Relaxed structures from a DFT study of B2 adsorbed on Al/Rh-terminated RhAl(110)

They can include metastable forms and reference structures, such as a clean host or a free molecule. Learned potentials proposed many of the starting structures, and made any amorphous part.

A slab (Al32B2Rh32), relaxed in rev-vdW-DF2 with the first 32 atoms held:
66
Lattice="10.3569 0 0 -3.4523 9.7646 0 0 0 20" pbc="T T F"
Rh 0.863 1.221 6
Al 3.452 1.221 6
Rh 6.042 1.221 6
Al 8.631 1.221 6
Al 0 3.662 6
Rh 2.589 3.662 6
Al 5.178 3.662 6
Rh 7.768 3.662 6
Rh -0.863 6.103 6
Al 1.726 6.103 6
Rh 4.315 6.103 6
Al 6.905 6.103 6
Al -1.726 8.544 6
Rh 0.863 8.544 6
Al 3.452 8.544 6
Rh 6.042 8.544 6
Al 0 0 8.114
Rh 2.589 0 8.114
Al 5.178 0 8.114
Rh 7.768 0 8.114
Rh -0.863 2.441 8.114
Al 1.726 2.441 8.114
Rh 4.315 2.441 8.114
Al 6.905 2.441 8.114
Al -1.726 4.882 8.114
Rh 0.863 4.882 8.114
Al 3.452 4.882 8.114
Rh 6.042 4.882 8.114
Rh -2.589 7.324 8.114
Al 0 7.324 8.114
Rh 2.589 7.324 8.114
Al 5.179 7.324 8.114
Rh 0.864 1.221 10.193
Al 3.457 1.224 10.242
Rh 6.052 1.213 10.178
Al 0.001 3.668 10.242
Rh 2.589 3.662 10.174
Al 5.177 3.656 10.242
Rh 7.768 3.662 10.189
Rh -0.874 6.11 10.178
Al 1.721 6.1 10.242
Rh 4.315 6.102 10.193
Rh 0.863 8.544 10.189
Rh 6.042 8.544 10.247
Al 8.63 1.227 10.254
Al 6.906 6.097 10.254
Al -1.72 8.545 10.254
Al 3.446 8.543 10.254
Rh 4.315 2.442 12.242
Rh 0.864 4.882 12.242
Rh 2.62 0.003 12.251
Rh 7.699 0.048 12.331
Rh -0.87 2.471 12.251
Rh 6.048 4.852 12.251
Rh -2.521 7.275 12.331
Rh 2.559 7.32 12.251
Al 5.167 0.021 12.449
Al 0.092 0.13 12.43
Al 6.881 2.445 12.449
Al 1.748 2.472 12.437
Al -1.702 4.878 12.449
Al 3.43 4.851 12.437
Al 5.086 7.193 12.43
Al 0.012 7.302 12.449
B 6.693 8.083 13.715
B 5.39 9.005 13.715

A slab (Al32B2Rh32), relaxed in rev-vdW-DF2 with the first 32 atoms held:
66
Lattice="10.3569 0 0 -3.4523 9.7646 0 0 0 20" pbc="T T F"
Rh 0.863 1.221 6
Al 3.452 1.221 6
Rh 6.042 1.221 6
Al 8.631 1.221 6
Al 0 3.662 6
Rh 2.589 3.662 6
Al 5.178 3.662 6
Rh 7.768 3.662 6
Rh -0.863 6.103 6
Al 1.726 6.103 6
Rh 4.315 6.103 6
Al 6.905 6.103 6
Al -1.726 8.544 6
Rh 0.863 8.544 6
Al 3.452 8.544 6
Rh 6.042 8.544 6
Al 0 0 8.114
Rh 2.589 0 8.114
Al 5.178 0 8.114
Rh 7.768 0 8.114
Rh -0.863 2.441 8.114
Al 1.726 2.441 8.114
Rh 4.315 2.441 8.114
Al 6.905 2.441 8.114
Al -1.726 4.882 8.114
Rh 0.863 4.882 8.114
Al 3.452 4.882 8.114
Rh 6.042 4.882 8.114
Rh -2.589 7.324 8.114
Al 0 7.324 8.114
Rh 2.589 7.324 8.114
Al 5.179 7.324 8.114
Rh 0.869 1.216 10.187
Al 3.455 1.219 10.248
Rh 6.013 1.227 10.212
Al 8.623 1.226 10.233
Al -0.032 3.642 10.202
Rh 2.573 3.639 10.178
Al 5.174 3.662 10.247
Rh 7.738 3.69 10.204
Rh -0.871 6.123 10.164
Rh 4.333 6.071 10.21
Al 6.922 6.148 10.21
Rh 0.91 8.527 10.231
Al -1.698 8.565 10.245
Rh 6.05 8.553 10.192
Al 1.72 6.108 10.263
Al 3.471 8.524 10.274
Rh 7.768 0.039 12.246
Rh 9.464 2.439 12.235
Rh 0.641 4.854 12.214
Rh -2.523 7.355 12.233
Rh 2.655 0.037 12.258
Rh 6.086 4.942 12.296
Rh 2.71 7.25 12.339
Al 0.042 0.044 12.441
Rh 4.373 2.564 12.373
Al 2.959 4.723 12.389
Al 0.06 7.339 12.437
Al 5.215 0 12.486
Al 1.657 2.382 12.491
Al 6.933 2.437 12.458
Al 8.562 4.865 12.491
Al 5.317 7.515 12.472
B 4.372 5.878 13.388
B 4.649 4.237 13.553
